Relaxed structures from a DFT study of the asymmetric 67° grain boundary (1 -2 0)/(-1 -4 2) in MnP-type RhSi

They can include metastable forms and reference structures, such as a clean host or a free molecule. Learned potentials proposed many of the starting structures, and made any amorphous part.

A form of the boundary (158 Rh and 158 Si atoms), relaxed in r2SCAN:
316
Lattice="12.7749 0 -0.0032 6.3697 11.4965 -0.003 1.7 -3.2786 29.8292" pbc="T T T"
Rh 7.667 2.854 0.005
Rh 5.067 8.628 0.03
Rh 11.47 8.639 -0.004
Si 9.203 9.621 0.28
Si 15.578 9.595 0.3
Si 5.997 4.545 0.45
Si 12.425 4.553 0.459
Rh 8.271 5.533 0.738
Rh 14.674 5.535 0.741
Rh 10.861 11.302 0.736
Rh 17.245 11.286 0.764
Si 6.758 0.759 1.025
Si 13.149 0.766 1.013
Si 9.927 7.232 1.199
Si 16.327 7.229 1.241
Rh 5.094 2.46 1.469
Rh 11.482 2.46 1.468
Rh 7.661 8.213 1.481
Rh 14.058 8.195 1.549
Si 2.819 3.419 1.749
Si 9.222 3.426 1.752
Si 5.995 9.904 2.011
Si 12.378 9.9 1.974
Rh 4.473 5.124 2.244
Rh 10.881 5.138 2.198
Rh 8.276 10.868 2.249
Rh 14.666 10.859 2.278
Si 6.716 6.125 2.465
Si 13.136 6.108 2.505
Si 9.956 1.043 2.71
Si 3.569 1.059 2.71
Rh 7.681 2.021 3
Rh 14.079 2.019 2.997
Rh 5.077 7.81 3.021
Rh 11.463 7.799 2.965
Si 9.218 8.794 3.222
Si 15.627 8.796 3.276
Si 6.016 3.707 3.412
Si 12.434 3.721 3.403
Rh 8.284 4.723 3.628
Rh 14.663 4.702 3.702
Rh 10.865 10.46 3.779
Rh 17.291 10.478 3.829
Si 13.147 -0.065 4.036
Si 6.733 -0.039 3.997
Si 9.926 6.411 4.187
Si 16.328 6.387 4.197
Rh 7.658 7.397 4.406
Rh 5.049 1.603 4.531
Rh 11.485 1.645 4.455
Rh 14.079 7.368 4.491
Si 9.248 2.558 4.748
Si 2.82 2.584 4.753
Si 12.361 8.995 4.911
Rh 10.863 4.334 5.096
Si 6.035 9.092 5.081
Rh 4.48 4.285 5.186
Rh 8.308 10.025 5.229
Rh 14.69 10.055 5.165
Si 6.735 5.376 5.343
Si 13.105 5.294 5.493
Si 3.57 0.224 5.87
Rh 7.662 1.161 5.935
Rh 5.106 7.017 5.883
Si 10.02 0.276 5.953
Rh 14.102 1.18 5.992
Rh 11.448 6.936 5.994
Si 9.196 7.894 6.158
Si 15.634 8.101 6.246
Si 6.04 2.822 6.336
Si 12.384 2.894 6.304
Rh 8.34 4.042 6.374
Rh 14.652 3.905 6.605
Rh 10.83 9.596 6.774
Si 12.964 10.582 6.765
Rh 17.366 9.755 6.858
Si 16.265 5.556 7.018
Si 7.031 10.363 7.166
Si 10.343 5.156 7.282
Rh 14.02 6.609 7.352
Rh 5.142 0.7 7.72
Si 6.594 4.805 7.821
Si 2.157 2.119 8.038
Rh 4.515 3.476 8.02
Si 12.365 8.166 7.993
Rh 14.618 9.551 7.976
Si 11.505 2.103 8.287
Rh 9.576 0.643 8.351
Rh 7.289 2.488 8.423
Si 8.788 7.442 8.405
Rh 16.563 7.517 8.416
Rh 6.479 6.927 8.783
Rh 12.284 -0.071 8.902
Si 7.262 0.134 8.876
Si 13.708 4.671 8.915
Si 3.554 -0.676 8.954
Rh 8.646 5.069 9.052
Si 4.583 5.493 9.197
Si 18.201 9.072 9.175
Rh 11.333 4.298 9.341
Rh 7.85 9.502 9.316
Si 9.377 2.762 9.538
Rh 10.562 8.654 9.604
Si 14.632 8.126 9.792
Rh 13.411 2.386 9.903
Rh 3.338 1.56 9.981
Si 5.633 2.118 9.963
Rh 12.684 6.76 10.034
Si 10.34 6.296 10.241
Si 10.495 -0.513 10.437
Si 1.38 0.144 10.38
Rh 15.334 5.933 10.447
Rh 5.422 -0.274 10.541
Si 6.712 5.526 10.65
Rh 8.165 -1.082 10.709
Si 15.067 3.609 11.049
Rh 4.648 4.103 11.037
Si 12.512 8.957 11.075
Rh 7.377 3.286 11.187
Rh 16.651 8.603 11.153
Si 11.452 2.844 11.283
Si 8.887 8.294 11.334
Rh 9.473 1.463 11.59
Rh 6.551 7.752 11.553
Rh 12.151 0.613 11.827
Si 7.119 0.914 11.796
Si 17.314 6.385 11.933
Si 3.479 0.198 12.003
Rh 8.688 5.892 11.96
Si 13.681 5.601 12.099
Rh 11.352 5.063 12.231
Rh 1.496 -1.192 12.372
Si 18.277 9.782 12.467
Si 9.36 3.641 12.623
Rh 10.561 9.465 12.59
Si 14.668 9.03 12.701
Rh 13.433 3.232 12.791
Si 5.714 2.907 12.897
Rh 3.356 2.381 13.011
Rh 12.658 7.644 13.1
Si 10.312 7.111 13.262
Si 14.122 0.984 13.383
Rh 15.359 6.823 13.359
Rh 5.466 0.543 13.513
Si 6.712 6.381 13.489
Si 10.526 0.28 13.55
Rh 8.179 -0.279 13.674
Rh 4.686 4.985 13.897
Si 15.108 4.446 14.024
Rh 7.39 4.138 14.09
Si 12.533 9.808 14.128
Si 11.47 3.711 14.229
Rh 16.644 9.396 14.179
Si 8.937 9.119 14.331
Rh 6.572 8.577 14.445
Rh 9.479 2.31 14.64
Si 7.146 1.737 14.772
Rh 12.165 1.479 14.852
Si 17.347 7.193 14.855
Si 3.49 1.021 14.974
Rh 8.672 6.735 14.977
Si 13.691 6.477 15.057
Rh 11.358 5.905 15.189
Rh 14.265 -0.363 15.384
Si 11.9 -0.904 15.498
Rh 4.193 -1.182 15.65
Si 9.367 4.503 15.6
Si 8.304 -1.594 15.701
Rh 13.447 4.076 15.739
Si 5.729 3.769 15.805
Rh 16.151 3.23 15.932
Rh 12.658 8.493 16.155
Si 14.125 1.833 16.34
Rh 15.371 7.671 16.316
Si 10.311 7.935 16.279
Si 6.715 7.231 16.446
Rh 5.478 1.391 16.47
Si 10.526 1.103 16.567
Rh 8.179 0.571 16.729
Rh 17.481 5.833 16.818
Si 15.123 5.308 16.933
Rh 7.404 4.982 17.038
Si 6.169 -0.815 17.128
Rh 10.277 -1.25 17.239
Si 11.477 4.573 17.206
Si 2.561 -1.568 17.362
Rh 19.341 9.407 17.457
Rh 9.485 3.151 17.599
Si 7.156 2.613 17.73
Si 17.358 8.016 17.826
Si 3.523 1.829 17.896
Rh 12.149 2.322 17.869
Si 13.718 7.3 18.033
Rh 8.687 7.601 18.002
Rh 11.364 6.751 18.24
Rh 14.286 0.462 18.276
Si 11.95 -0.08 18.495
Si 9.386 5.37 18.546
Rh 13.46 4.929 18.642
Rh 4.186 -0.389 18.676
Si 8.325 -0.742 18.754
Rh 16.189 4.112 18.793
Si 5.77 4.605 18.78
Rh 12.673 9.296 19.12
Si 14.125 2.689 19.179
Rh 15.415 8.489 19.288
Rh 5.503 2.282 19.382
Si 19.457 8.07 19.449
Si 10.342 8.727 19.392
Si 10.497 1.919 19.588
Rh 8.153 1.455 19.795
Rh 17.499 6.654 19.848
Rh 7.426 5.829 19.926
Si 15.204 6.097 19.867
Si 6.206 0.088 20.038
Rh 10.276 -0.44 20.225
Si 11.46 5.452 20.292
Rh 12.987 -1.287 20.513
Rh 9.504 3.916 20.488
Si 16.254 2.721 20.632
Si 2.636 -0.858 20.654
Rh 12.191 3.145 20.777
Si 7.129 3.543 20.914
Rh 8.553 8.286 20.927
Si 17.283 8.89 20.876
Rh 14.358 1.287 21.046
Si 13.575 8.081 20.953
Rh 4.274 0.698 21.413
Si 12.049 0.773 21.424
Rh 13.548 5.726 21.406
Si 9.332 6.111 21.543
Rh 11.261 7.572 21.478
Si 8.472 0.049 21.836
Rh 16.322 4.738 21.809
Si 18.68 6.096 21.791
Rh 6.219 -1.337 21.854
Si 14.244 3.409 22.008
Rh 15.695 7.515 22.109
Rh 6.817 1.605 22.477
Si 10.494 3.058 22.547
Si 13.806 -2.149 22.663
Si 4.572 2.659 22.812
Rh 3.471 -1.541 22.972
Si 7.873 -2.368 23.064
Rh 10.007 -1.382 23.056
Rh 6.185 4.309 23.224
Rh 12.497 4.173 23.455
Si 8.453 5.321 23.525
Si 14.797 5.392 23.494
Si 5.203 0.114 23.583
Si 11.641 0.32 23.671
Rh 9.39 1.278 23.836
Rh 6.735 7.035 23.837
Rh 15.731 1.197 23.946
Rh 13.175 7.054 23.895
Si 10.817 7.939 23.876
Si 17.267 7.99 23.959
Si 7.732 2.92 24.336
Si 14.102 2.839 24.486
Rh 12.529 -1.811 24.601
Rh 16.357 3.929 24.644
Rh 6.147 -1.841 24.665
Si 14.802 -0.877 24.748
Rh 9.974 3.881 24.733
Si 8.476 -0.78 24.919
Si 18.017 5.63 25.076
Si 11.589 5.656 25.081
Rh 6.758 0.846 25.338
Rh 15.789 6.612 25.298
Rh 13.179 0.817 25.423
Rh 9.352 6.57 25.374
Si 4.509 1.828 25.633
Si 10.911 1.804 25.642
Si 7.69 8.279 25.793
Si 14.104 8.253 25.832
Rh 3.546 -2.264 26.001
Rh 9.972 -2.245 26.051
Rh 6.174 3.513 26.127
Rh 12.553 3.492 26.201
Si 8.403 4.494 26.427
Si 14.821 4.507 26.417
Si 5.21 -0.582 26.553
Si 11.619 -0.58 26.607
Rh 15.76 0.404 26.809
Rh 6.758 6.196 26.832
Rh 13.156 6.193 26.829
Rh 9.374 0.415 26.864
Si 10.881 7.171 27.119
Si 17.269 7.155 27.119
Si 7.701 2.107 27.324
Si 14.121 2.089 27.364
Rh 12.561 -2.654 27.58
Rh 6.171 -2.644 27.551
Rh 9.956 3.077 27.631
Rh 16.364 3.091 27.585
Si 14.842 -1.69 27.818
Si 8.459 -1.685 27.855
Si 11.615 4.789 28.077
Si 18.018 4.796 28.08
Rh 6.779 0.019 28.28
Rh 13.176 0.002 28.348
Rh 9.355 5.754 28.361
Rh 15.743 5.755 28.36
Si 4.51 0.986 28.588
Si 10.91 0.982 28.631
Si 7.688 7.448 28.816
Si 14.079 7.455 28.804
Rh 3.592 -3.072 29.065
Rh 9.976 -3.088 29.093
Rh 6.163 2.68 29.088
Rh 12.566 2.681 29.091
Si 8.412 3.661 29.37
Si 14.84 3.67 29.379
Si 5.259 -1.381 29.529
Si 11.634 -1.407 29.55
Rh 15.77 -0.414 29.799

A form of the boundary (172 Rh and 172 Si atoms), relaxed in r2SCAN:
344
Lattice="12.7749 0 0.0024 6.3697 11.4965 -0.0054 3.6746 -0.1863 32.4527" pbc="T T T"
Rh 5.081 2.883 -0.003
Rh 11.478 2.876 0.013
Rh 14.07 8.595 0.002
Si 2.811 3.855 0.27
Si 9.206 3.851 0.298
Si 6.004 10.301 0.467
Si 12.392 10.301 0.452
Rh 10.874 5.553 0.7
Rh 8.269 11.288 0.732
Rh 4.474 5.541 0.774
Rh 14.649 11.278 0.768
Si 6.736 6.511 1.038
Si 13.15 6.521 1.009
Si 3.563 1.483 1.221
Si 9.937 1.472 1.213
Rh 7.662 2.45 1.53
Rh 14.069 2.454 1.502
Rh 5.084 8.201 1.52
Rh 11.468 8.214 1.459
Si 9.19 9.171 1.756
Si 15.586 9.178 1.769
Si 12.395 4.147 1.945
Si 5.984 4.146 2.021
Rh 10.844 10.88 2.206
Rh 17.258 10.867 2.248
Rh 8.276 5.103 2.28
Rh 14.671 5.106 2.264
Si 6.723 0.354 2.496
Si 13.158 0.35 2.512
Si 9.917 6.794 2.663
Si 16.316 6.821 2.753
Rh 11.465 2.041 2.982
Rh 5.079 2.054 3.04
Rh 7.671 7.759 3.025
Rh 14.071 7.78 3.008
Si 9.223 3.036 3.244
Si 2.843 3.021 3.272
Si 6.038 9.465 3.431
Si 12.375 9.466 3.443
Rh 10.893 4.711 3.717
Rh 8.281 10.414 3.747
Rh 14.663 10.457 3.726
Rh 4.456 4.764 3.79
Si 6.733 5.706 4.02
Si 13.11 5.674 3.963
Si 3.561 0.572 4.178
Si 9.956 0.64 4.189
Rh 11.461 7.367 4.358
Rh 7.653 1.621 4.471
Rh 14.04 1.59 4.455
Rh 5.096 7.414 4.538
Si 9.238 8.292 4.772
Si 15.533 8.407 4.83
Si 12.326 3.244 4.955
Si 5.945 3.226 5.093
Rh 17.242 10.122 5.112
Rh 14.674 4.227 5.165
Rh 8.363 4.327 5.256
Rh 10.924 9.92 5.335
Si 13.077 11.029 5.402
Si 6.827 11.076 5.594
Rh 14 6.862 5.821
Rh 5.042 1.213 5.851
Si 10.179 5.964 5.89
Si 16.236 5.967 5.962
Rh 11.489 1.165 6.114
Si 9.276 2.332 6.077
Si 2.816 2.167 6.219
Rh 7.897 6.905 6.171
Rh 5.705 5.208 6.262
Si 6.148 8.631 6.277
Si 12.218 8.197 6.454
Rh 8.75 0.176 6.669
Rh 8.319 9.603 6.741
Si 13.078 4.684 6.861
Rh 10.863 3.786 6.965
Rh 16.724 8.289 7.141
Si 10.004 11.195 7.139
Si 7.729 4.693 7.459
Si 17.131 10.705 7.455
Rh 1.391 0.761 7.563
Si 4.377 4.034 7.779
Si 13.294 10.253 7.783
Rh 11.679 6.266 7.912
Rh 14.765 3.556 8.041
Si 12.449 2.277 8.13
Si 8.788 7.802 8.191
Rh 10.987 9.029 8.21
Rh 13.883 8.034 8.413
Rh 4.017 1.707 8.455
Si 9.076 1.429 8.674
Si 5.375 7.419 8.68
Rh 6.771 0.917 8.798
Rh 16.078 6.043 8.783
Si 13.759 5.603 9.04
Rh 6.009 5.263 9.128
Si 7.496 10.217 9.06
Si 10.158 4.872 9.173
Rh 15.202 10.526 9.227
Si 11.2 11.111 9.271
Rh 17.923 9.751 9.436
Rh 8.118 3.526 9.454
Si 5.739 2.89 9.69
Si 15.884 8.273 9.74
Rh 10.77 2.666 9.789
Si 14.819 2.163 9.925
Si 12.231 7.69 10.032
Rh 7.233 7.863 10.048
Rh 12.873 0.764 10.22
Rh 9.924 7.09 10.158
Si 10.548 0.256 10.437
Rh 2.765 -0.034 10.549
Si 7.975 5.65 10.587
Rh 12.013 5.254 10.717
Si 13.301 11.054 10.74
Si 4.277 4.93 10.788
Rh 14.713 4.399 10.895
Rh 11.238 9.667 11.126
Si 8.88 9.146 11.206
Si 12.719 2.964 11.272
Rh 13.952 8.81 11.294
Rh 4.042 2.561 11.393
Si 18.039 8.355 11.484
Si 9.114 2.3 11.567
Rh 6.775 1.771 11.666
Rh 16.043 6.972 11.788
Rh 5.957 6.11 12.031
Si 13.689 6.452 11.967
Si 4.737 0.377 12.104
Si 10.063 5.728 12.191
Rh 15.254 11.411 12.154
Si 20.273 11.15 12.257
Rh 17.933 10.575 12.382
Rh 8.073 4.321 12.557
Si 5.704 3.763 12.71
Rh 10.768 3.492 12.787
Si 15.923 9.169 12.807
Si 14.855 3.06 12.915
Rh 7.248 8.757 12.939
Si 12.3 8.455 13.032
Rh 9.945 7.92 13.156
Rh 12.86 1.671 13.307
Si 10.519 1.12 13.466
Rh 2.782 0.85 13.564
Si 7.94 6.516 13.567
Si 6.903 0.408 13.669
Rh 12.046 6.084 13.671
Si 17.096 5.791 13.766
Rh 14.748 5.251 13.88
Rh 11.258 10.506 14.055
Si 8.907 9.97 14.202
Si 12.738 3.852 14.317
Rh 13.959 9.669 14.259
Rh 4.067 3.42 14.422
Si 18.053 9.245 14.413
Si 9.129 3.146 14.521
Rh 6.775 2.594 14.638
Rh 16.052 7.837 14.794
Rh 5.97 7.002 15.012
Si 13.704 7.289 14.952
Si 4.766 1.201 15.063
Rh 8.87 0.761 15.173
Si 10.073 6.578 15.154
Si 13.91 0.491 15.271
Rh 11.566 -0.062 15.402
Rh 8.066 5.178 15.564
Si 5.713 4.629 15.704
Rh 10.769 4.353 15.792
Si 15.925 10.021 15.804
Si 14.879 3.924 15.901
Rh 7.257 9.594 15.901
Si 12.316 9.317 15.997
Rh 9.96 8.769 16.129
Rh 12.866 2.523 16.322
Si 10.509 1.974 16.455
Si 6.9 1.271 16.648
Rh 15.569 1.697 16.55
Si 7.946 7.367 16.551
Si 17.113 6.663 16.748
Rh 12.056 6.939 16.66
Rh 14.759 6.113 16.888
Rh 11.259 11.354 17.049
Si 8.915 10.801 17.181
Si 12.753 4.714 17.297
Rh 13.955 10.53 17.279
Rh 16.855 4.29 17.44
Si 18.059 10.09 17.389
Si 9.122 4.003 17.5
Rh 6.774 3.455 17.658
Rh 16.051 8.697 17.814
Si 13.697 8.146 17.93
Si 4.772 2.047 18.039
Rh 18.759 7.872 18.03
Si 10.087 7.44 18.135
Si 13.918 1.322 18.249
Rh 8.866 1.622 18.193
Rh 11.567 0.785 18.397
Rh 8.077 6.04 18.572
Si 5.73 5.501 18.686
Rh 10.78 5.207 18.781
Si 15.923 10.883 18.783
Si 14.885 4.775 18.885
Rh 20.044 10.441 18.888
Si 12.306 10.172 18.986
Rh 9.965 9.621 19.144
Rh 12.88 3.371 19.296
Si 10.526 2.837 19.42
Rh 15.577 2.535 19.513
Si 7.97 8.232 19.536
Si 6.902 2.122 19.645
Si 17.121 7.528 19.742
Rh 12.057 7.8 19.665
Rh 14.752 6.97 19.895
Rh 4.892 0.717 20.07
Si 2.553 0.141 20.195
Si 12.762 5.563 20.261
Si 18.089 10.915 20.348
Rh 13.941 11.377 20.292
Rh 16.869 5.181 20.421
Si 9.136 4.839 20.485
Rh 6.782 4.32 20.663
Rh 16.05 9.521 20.786
Si 13.712 8.991 20.885
Si 4.786 2.937 20.968
Rh 18.783 8.73 21.059
Si 13.945 2.145 21.246
Rh 8.874 2.481 21.158
Si 10.107 8.328 21.18
Rh 11.588 1.624 21.326
Rh 8.112 6.892 21.557
Si 9.524 0.238 21.712
Rh 10.813 6.037 21.735
Si 18.549 6.362 21.664
Si 14.85 5.642 21.865
Rh 20.06 11.325 21.903
Si 12.277 11.035 22.015
Rh 9.952 10.527 22.231
Rh 12.901 4.201 22.294
Rh 15.592 3.428 22.404
Si 10.594 3.601 22.42
Si 8.007 9.128 22.527
Si 6.941 3.018 22.712
Rh 12.056 8.626 22.663
Si 17.087 8.401 22.762
Rh 4.902 1.541 23.015
Rh 14.708 7.765 22.998
Si 11.626 0.181 23.181
Rh 7.624 0.766 23.225
Rh 16.816 6.029 23.324
Si 12.667 6.42 23.279
Si 15.329 1.075 23.392
Si 9.067 5.689 23.412
Rh 6.747 5.249 23.669
Rh 16.054 10.375 23.654
Si 17.451 3.873 23.772
Si 13.75 9.863 23.778
Rh 8.942 3.258 24.039
Rh 18.808 9.585 23.997
Rh 11.838 2.262 24.241
Si 14.037 3.489 24.261
Si 10.377 9.014 24.322
Rh 8.06 7.736 24.411
Rh 11.146 5.025 24.54
Si 9.531 1.038 24.669
Si 18.448 7.258 24.673
Rh 21.434 10.53 24.889
Si 5.694 0.586 24.997
Si 15.096 6.598 24.993
Si 12.822 0.096 25.313
Rh 6.102 3.002 25.311
Rh 11.962 7.506 25.487
Si 9.748 6.608 25.59
Rh 14.506 1.688 25.711
Rh 14.075 11.115 25.783
Si 10.608 3.095 25.998
Si 16.677 2.66 26.175
Rh 17.121 6.083 26.19
Si 20.009 9.125 26.233
Rh 14.928 4.387 26.281
Rh 11.336 10.126 26.338
Si 13.55 8.959 26.374
Si 6.589 5.324 26.49
Rh 8.825 4.429 26.631
Si 12.647 5.328 26.562
Rh 17.784 10.079 26.6
Si 15.998 0.215 26.858
Si 9.748 0.263 27.05
Rh 11.902 1.372 27.117
Rh 14.463 6.965 27.196
Rh 5.583 1.169 27.339
Rh 8.151 7.064 27.287
Si 16.88 8.065 27.359
Si 10.499 8.048 27.497
Si 7.293 2.884 27.621
Si 13.587 3 27.68
Rh 17.73 3.877 27.914
Rh 8.785 9.702 27.997
Rh 15.172 9.67 27.981
Rh 11.364 3.924 28.094
Si 12.869 10.652 28.263
Si 19.264 10.719 28.274
Si 16.093 5.585 28.432
Si 9.715 5.617 28.488
Rh 8.162 0.834 28.726
Rh 14.544 0.878 28.705
Rh 18.369 6.528 28.662
Rh 11.932 6.58 28.735
Si 10.45 1.825 29.009
Si 16.788 1.826 29.021
Si 13.602 8.256 29.208
Si 19.982 8.27 29.18
Rh 8.754 3.512 29.444
Rh 15.154 3.532 29.427
Rh 17.746 9.238 29.411
Rh 11.36 9.25 29.47
Si 6.509 4.471 29.699
Si 12.908 4.498 29.789
Si 9.667 10.941 29.939
Si 16.102 10.938 29.956
Rh 5.567 0.424 30.204
Rh 11.981 0.412 30.245
Rh 8.154 6.185 30.188
Rh 14.55 6.189 30.172
Si 16.841 7.145 30.431
Si 10.43 7.144 30.507
Si 7.24 2.113 30.682
Si 13.636 2.12 30.696
Rh 17.741 3.091 30.932
Rh 8.756 8.837 30.95
Rh 15.164 8.841 30.922
Rh 11.357 3.077 30.993
Si 12.888 9.819 31.239
Si 19.262 9.809 31.23
Si 9.675 4.77 31.443
Si 16.089 4.781 31.414
Rh 8.176 0.013 31.684
Rh 14.556 0.003 31.72
Rh 18.351 5.75 31.678
Rh 11.952 5.739 31.752
Si 10.433 0.99 32
Si 16.822 0.99 31.985
Si 13.619 7.441 32.154
Si 20.014 7.436 32.182
Rh 11.348 8.415 32.439
